Relaxed structures from a DFT study of As on N's site at the I2 stacking fault on (0001) in AlN (P63mc)

They can include metastable forms and reference structures, such as a clean host or a free molecule. Learned potentials proposed many of the starting structures, and made any amorphous part.

A guest at one site (Al120AsN119), relaxed in r2SCAN:
240
Lattice="9.3213 -5.3817 0 0 10.7633 0 -1.5536 -0.8969 24.9637" pbc="T T T"
As 0.001 0.001 1.821
N 4.683 -2.703 1.871
N 7.738 -2.601 1.868
N 3.2 -0.018 1.868
N 6.215 0.001 1.854
N 7.706 2.621 1.868
N 4.639 2.679 1.871
N 1.584 2.781 1.868
N 0 5.408 1.871
N 3.108 5.382 1.854
N 6.122 5.364 1.868
N 1.616 8.002 1.868
Al 6.238 -3.6 2.468
Al 4.72 -0.917 2.469
Al 7.756 -0.835 2.469
Al 3.085 1.781 2.468
Al 6.168 1.753 2.469
Al 1.566 4.547 2.469
Al 4.602 4.465 2.469
Al 3.155 7.135 2.469
Al 0.001 7.202 2.468
Al 1.814 -1.046 2.583
Al 0.001 2.094 2.583
Al 7.508 4.335 2.583
N 6.223 -3.592 4.375
N 1.613 -0.93 4.446
N 4.676 -0.903 4.373
N 7.767 -0.881 4.373
N 3.099 1.789 4.375
N 6.202 1.785 4.373
N 0.001 1.862 4.446
N 1.556 4.501 4.373
N 4.647 4.479 4.373
N 7.709 4.451 4.446
N 0 7.186 4.375
N 3.12 7.167 4.373
Al 0 0 4.905
Al 4.667 -2.694 4.971
Al 7.75 -2.668 5.003
Al 3.137 0.005 5.003
Al 6.215 0 4.98
Al 1.573 2.714 5.003
Al 4.655 2.688 4.971
Al 7.758 2.664 5.003
Al 0 5.389 4.971
Al 3.108 5.382 4.98
Al 6.186 5.387 5.003
Al 1.564 8.046 5.003
N 0 0 6.832
N 4.66 -2.69 6.867
N 7.756 -2.683 6.887
N 3.12 0.007 6.887
N 6.215 0.001 6.873
N 1.566 2.699 6.887
N 4.663 2.692 6.867
N 7.767 2.677 6.887
N 0 5.38 6.867
N 3.108 5.382 6.873
N 6.202 5.389 6.887
N 1.555 8.059 6.887
Al 1.551 -0.895 7.444
Al 0 1.791 7.444
Al 7.771 4.487 7.444
Al 6.208 -3.584 7.476
Al 4.665 -0.899 7.472
Al 7.768 -0.891 7.471
Al 3.114 1.798 7.475
Al 6.21 1.792 7.472
Al 1.554 4.49 7.472
Al 4.657 4.483 7.472
Al 0 7.169 7.476
Al 3.112 7.174 7.471
N 1.553 -0.896 9.345
N 0.001 1.793 9.345
N 7.77 4.486 9.345
N 6.213 -3.586 9.364
N 4.664 -0.899 9.362
N 7.769 -0.893 9.361
N 3.109 1.795 9.363
N 6.211 1.794 9.362
N 1.553 4.489 9.362
N 4.659 4.483 9.362
N 0 7.174 9.364
N 3.111 7.175 9.361
Al 7.771 -2.691 9.945
Al 0 0 9.94
Al 3.106 -0.001 9.945
Al 1.552 2.691 9.945
Al 7.767 2.694 9.946
Al 6.216 5.38 9.946
Al 1.554 8.076 9.945
Al 4.662 -2.691 9.956
Al 6.215 0 9.954
Al 4.66 2.691 9.956
Al 0 5.383 9.956
Al 3.108 5.382 9.954
N 0 0 11.848
N 4.661 -2.691 11.858
N 7.77 -2.691 11.851
N 3.107 0 11.851
N 6.215 0 11.857
N 1.553 2.691 11.851
N 4.661 2.691 11.858
N 7.768 2.693 11.852
N 0 5.383 11.858
N 3.108 5.383 11.857
N 6.216 5.381 11.852
N 1.554 8.075 11.851
Al 7.769 -4.485 12.455
Al 3.107 -1.793 12.457
Al 6.216 -1.795 12.458
Al 1.553 0.897 12.455
Al 4.66 0.896 12.458
Al 7.768 0.899 12.459
Al 0.001 3.588 12.457
Al 3.106 3.588 12.458
Al 6.215 3.588 12.459
Al 1.554 6.281 12.458
Al 4.663 6.278 12.459
Al 0 8.971 12.455
N 7.769 -4.485 14.361
N 3.107 -1.793 14.36
N 6.215 -1.795 14.361
N 1.553 0.897 14.36
N 4.661 0.897 14.361
N 7.768 0.899 14.363
N 0.001 3.587 14.36
N 3.107 3.588 14.361
N 6.215 3.588 14.363
N 1.553 6.28 14.361
N 4.662 6.278 14.363
N 0 8.971 14.361
Al 6.216 -3.588 14.965
Al 1.554 -0.897 14.964
Al 4.661 -0.897 14.962
Al 7.768 -0.897 14.962
Al 0 1.794 14.964
Al 3.107 1.794 14.961
Al 6.214 1.795 14.966
Al 1.554 4.486 14.962
Al 4.661 4.484 14.966
Al 7.768 4.485 14.967
Al 0.001 7.177 14.965
Al 3.108 7.176 14.962
N 6.216 -3.587 16.858
N 1.554 -0.898 16.857
N 4.661 -0.897 16.852
N 7.768 -0.897 16.851
N -0.001 1.795 16.857
N 3.108 1.794 16.85
N 6.213 1.795 16.858
N 1.554 4.485 16.852
N 4.661 4.484 16.858
N 7.768 4.485 16.861
N 0.001 7.177 16.858
N 3.107 7.176 16.851
Al 3.11 -1.795 17.445
Al 6.215 -1.79 17.445
Al 1.556 0.898 17.442
Al 4.658 0.896 17.445
Al 7.768 0.895 17.442
Al 0 3.591 17.445
Al 3.105 3.586 17.445
Al 1.557 6.278 17.445
Al 4.659 6.28 17.442
Al 7.768 -4.484 17.451
Al 6.214 3.588 17.451
Al 0.001 8.97 17.451
N 7.768 -4.483 19.349
N 3.112 -1.797 19.335
N 6.215 -1.788 19.335
N 1.558 0.9 19.33
N 4.656 0.895 19.335
N 7.768 0.892 19.33
N 0 3.594 19.335
N 3.102 3.585 19.335
N 6.214 3.588 19.349
N 1.559 6.276 19.335
N 4.657 6.282 19.33
N 0.001 8.969 19.349
Al 6.204 -3.58 19.92
Al 1.566 -0.891 19.92
Al 4.661 -0.897 19.936
Al 7.768 -0.897 19.936
Al 0.011 1.802 19.92
Al 3.108 1.794 19.936
Al 6.213 1.781 19.92
Al 1.554 4.485 19.936
Al 4.649 4.491 19.92
Al 7.768 4.485 19.938
Al 0.002 7.163 19.92
Al 3.107 7.176 19.936
N 6.196 -3.573 21.805
N 1.576 -0.887 21.805
N 4.661 -0.897 21.83
N 7.768 -0.896 21.832
N 0.019 1.808 21.805
N 3.107 1.794 21.832
N 6.212 1.771 21.805
N 1.554 4.485 21.83
N 4.64 4.494 21.805
N 0.003 7.153 21.805
N 3.108 7.176 21.832
N 7.768 4.485 21.852
Al 7.768 -4.434 22.356
Al 3.113 -1.795 22.429
Al 6.213 -1.788 22.429
Al 1.553 0.897 22.429
Al 4.657 0.893 22.429
Al 7.768 0.898 22.429
Al 0.002 3.594 22.429
Al 3.102 3.587 22.429
Al 6.171 3.563 22.356
Al 1.558 6.275 22.429
Al 4.662 6.279 22.429
Al 0.044 8.945 22.356
N 7.768 -4.421 24.222
N 6.16 3.557 24.222
N 0.055 8.938 24.222
N 3.116 -1.801 24.325
N 6.217 -1.782 24.325
N 1.541 0.89 24.334
N 4.65 0.894 24.325
N 7.768 0.913 24.334
N -0.002 3.599 24.325
N 3.099 3.58 24.325
N 1.565 6.276 24.325
N 4.675 6.271 24.334
Al 7.768 4.485 24.521
Al 6.227 -3.579 24.924
Al 1.555 -0.911 24.924
Al 4.661 -0.896 24.92
Al 7.768 -0.884 24.929
Al -0.012 1.803 24.924
Al 3.097 1.788 24.929
Al 6.201 1.801 24.924
Al 1.554 4.485 24.92
Al 4.66 4.471 24.924
Al 0.014 7.182 24.924
Al 3.118 7.17 24.929

A guest at one site (Al120AsN119), relaxed in r2SCAN:
240
Lattice="9.3213 -5.3817 0 0 10.7633 0 -1.5536 -0.8969 24.9637" pbc="T T T"
Al 3.107 -0.3 0.092
Al 1.294 2.841 0.092
Al 4.92 2.841 0.092
N 4.662 -2.707 1.882
N 7.753 -2.684 1.882
N 0.008 0.005 1.883
N 6.205 0.005 1.883
N 7.782 2.697 1.882
N -0.013 5.391 1.882
N 3.107 5.372 1.883
N 6.227 5.391 1.882
N 1.552 8.057 1.882
N 3.107 -0.068 1.954
N 1.495 2.725 1.954
N 4.719 2.725 1.954
Al 3.107 1.794 2.414
Al 6.214 -3.588 2.489
Al 1.535 -0.92 2.512
Al 4.679 -0.919 2.512
Al 7.761 -0.893 2.479
Al -0.029 1.789 2.512
Al 6.243 1.789 2.512
Al 1.543 4.512 2.512
Al 4.671 4.512 2.512
Al 7.774 4.488 2.479
Al 0 7.176 2.489
Al 3.107 7.169 2.479
N 3.107 1.794 4.341
N 6.214 -3.588 4.382
N 1.541 -0.905 4.395
N 4.672 -0.905 4.395
N 7.769 -0.898 4.376
N -0.013 1.787 4.395
N 6.227 1.787 4.396
N 1.553 4.499 4.395
N 4.661 4.499 4.396
N 7.766 4.484 4.376
N 0 7.176 4.382
N 3.107 7.177 4.376
Al 4.66 -2.696 4.98
Al 7.763 -2.688 4.98
Al -0.006 -0.003 4.984
Al 3.107 0.004 4.953
Al 6.22 -0.004 4.984
Al 1.557 2.689 4.953
Al 4.657 2.689 4.953
Al 7.772 2.694 4.98
Al -0.005 5.384 4.98
Al 3.107 5.389 4.984
Al 6.218 5.384 4.98
Al 1.553 8.068 4.98
N 4.66 -2.694 6.87
N 7.765 -2.689 6.87
N -0.002 -0.001 6.872
N 3.107 0.002 6.853
N 6.216 -0.001 6.872
N 1.555 2.69 6.853
N 4.659 2.69 6.853
N 7.77 2.693 6.87
N -0.003 5.382 6.87
N 3.107 5.384 6.872
N 6.217 5.383 6.87
N 1.554 8.07 6.87
Al 3.107 1.794 7.449
Al 6.214 -3.588 7.462
Al 1.556 -0.896 7.454
Al 4.658 -0.896 7.453
Al 7.767 -0.897 7.464
Al 0.002 1.796 7.454
Al 6.212 1.796 7.453
Al 1.553 4.482 7.453
Al 4.661 4.482 7.453
Al 7.768 4.485 7.464
Al 0 7.176 7.462
Al 3.107 7.175 7.464
N 1.555 -0.896 9.348
N 4.659 -0.896 9.347
N 0.001 1.795 9.348
N 3.107 1.794 9.344
N 6.213 1.795 9.347
N 1.553 4.483 9.347
N 4.661 4.484 9.347
N 6.214 -3.587 9.352
N 7.767 -0.897 9.353
N 7.768 4.485 9.354
N 0 7.175 9.352
N 3.107 7.175 9.353
Al 4.66 -2.689 9.941
Al 7.769 -2.691 9.942
Al 0.001 0.001 9.941
Al 3.107 0.001 9.94
Al 6.212 0.001 9.939
Al 1.554 2.69 9.94
Al 4.66 2.69 9.938
Al 7.767 2.691 9.941
Al 0.001 5.38 9.941
Al 3.107 5.38 9.939
Al 6.213 5.382 9.941
Al 1.553 8.074 9.942
N 4.66 -2.69 11.845
N 7.768 -2.691 11.845
N 0.001 0.001 11.847
N 3.106 0.001 11.846
N 6.213 0.001 11.844
N 1.554 2.69 11.846
N 4.66 2.691 11.843
N 7.768 2.691 11.845
N 0 5.38 11.845
N 3.107 5.38 11.844
N 6.214 5.382 11.845
N 1.553 8.073 11.845
Al 7.768 -4.484 12.45
Al 6.214 -1.793 12.446
Al 4.66 0.898 12.449
Al 7.768 0.897 12.447
Al 3.108 3.587 12.449
Al 6.214 3.588 12.446
Al 1.554 6.279 12.446
Al 4.66 6.279 12.447
Al 0 8.969 12.45
Al 3.106 -1.793 12.45
Al 1.553 0.897 12.452
Al 0 3.587 12.45
N 6.214 -1.794 14.348
N 7.768 0.897 14.349
N 6.214 3.588 14.348
N 1.554 6.279 14.348
N 4.66 6.279 14.349
N 7.768 -4.483 14.355
N 3.106 -1.794 14.355
N 1.553 0.897 14.359
N 4.66 0.898 14.355
N -0.001 3.587 14.355
N 3.108 3.587 14.355
N 0.001 8.969 14.355
Al 6.211 -3.586 14.954
Al 1.553 -0.897 14.961
Al 4.663 -0.898 14.952
Al 7.765 -0.896 14.954
Al -0.001 1.794 14.961
Al 3.107 1.794 14.961
Al 6.217 1.796 14.954
Al 1.554 4.487 14.952
Al 4.663 4.486 14.954
Al 7.765 4.483 14.952
Al 0 7.172 14.954
Al 3.107 7.172 14.954
N 6.209 -3.584 16.844
N 4.665 -0.899 16.839
N 7.762 -0.894 16.844
N 6.219 1.797 16.844
N 1.553 4.49 16.839
N 4.666 4.488 16.844
N 7.763 4.482 16.839
N 0 7.17 16.844
N 3.107 7.17 16.844
N 1.553 -0.898 16.858
N -0.001 1.794 16.858
N 3.108 1.795 16.858
Al 7.756 -4.49 17.429
Al 3.118 -1.801 17.429
Al 6.214 -1.794 17.445
Al 1.553 0.897 17.446
Al 4.672 0.891 17.429
Al 7.768 0.897 17.445
Al -0.001 3.601 17.429
Al 3.108 3.601 17.429
Al 6.214 3.588 17.445
Al 1.553 6.279 17.445
Al 4.66 6.279 17.445
Al -0.011 8.962 17.429
N 7.746 -4.494 19.314
N 3.126 -1.808 19.314
N 6.214 -1.794 19.341
N 4.682 0.888 19.314
N 7.768 0.897 19.339
N -0.003 3.611 19.314
N 3.11 3.611 19.314
N 6.214 3.588 19.341
N 1.553 6.279 19.341
N 4.66 6.279 19.339
N -0.019 8.955 19.314
N 1.553 0.897 19.361
Al 6.208 -3.586 19.938
Al 1.553 -0.947 19.865
Al 4.66 -0.897 19.937
Al 7.763 -0.893 19.938
Al -0.044 1.819 19.865
Al 3.151 1.819 19.865
Al 6.22 1.796 19.938
Al 1.553 4.484 19.937
Al 4.665 4.489 19.938
Al 7.768 4.485 19.937
Al -0.002 7.17 19.938
Al 3.108 7.17 19.938
N 1.553 -0.96 21.731
N -0.055 1.825 21.731
N 3.162 1.826 21.731
N 6.206 -3.58 21.833
N 4.647 -0.889 21.843
N 7.757 -0.893 21.833
N 6.222 1.802 21.833
N 1.553 4.469 21.843
N 4.671 4.488 21.833
N 7.781 4.493 21.843
N 0.002 7.165 21.833
N 3.104 7.165 21.833
Al 1.553 0.897 22.03
Al 7.767 -4.47 22.432
Al 3.095 -1.802 22.432
Al 6.204 -1.788 22.438
Al 4.662 0.912 22.432
Al 7.768 0.897 22.429
Al -0.013 3.581 22.432
Al 3.12 3.581 22.432
Al 6.225 3.594 22.438
Al 1.553 6.266 22.438
Al 4.66 6.279 22.429
Al 0.012 8.961 22.432
N 7.675 -4.466 24.341
N 3.137 -1.883 24.341
N 6.192 -1.781 24.344
As 1.553 0.897 24.293
N 4.753 0.916 24.341
N 7.768 0.897 24.326
N 6.236 3.601 24.344
N -0.062 3.658 24.341
N 3.169 3.658 24.341
N 1.553 6.253 24.344
N 4.66 6.279 24.326
N -0.03 8.88 24.341
Al 6.155 -3.568 24.941
Al -1.531 -0.884 24.94
Al 4.638 -0.884 24.94
Al 7.72 -0.856 24.941
Al 6.273 1.814 24.941
Al 1.553 4.458 24.94
Al 4.708 4.526 24.941
Al -0.012 7.114 24.941
Al 3.119 7.114 24.941
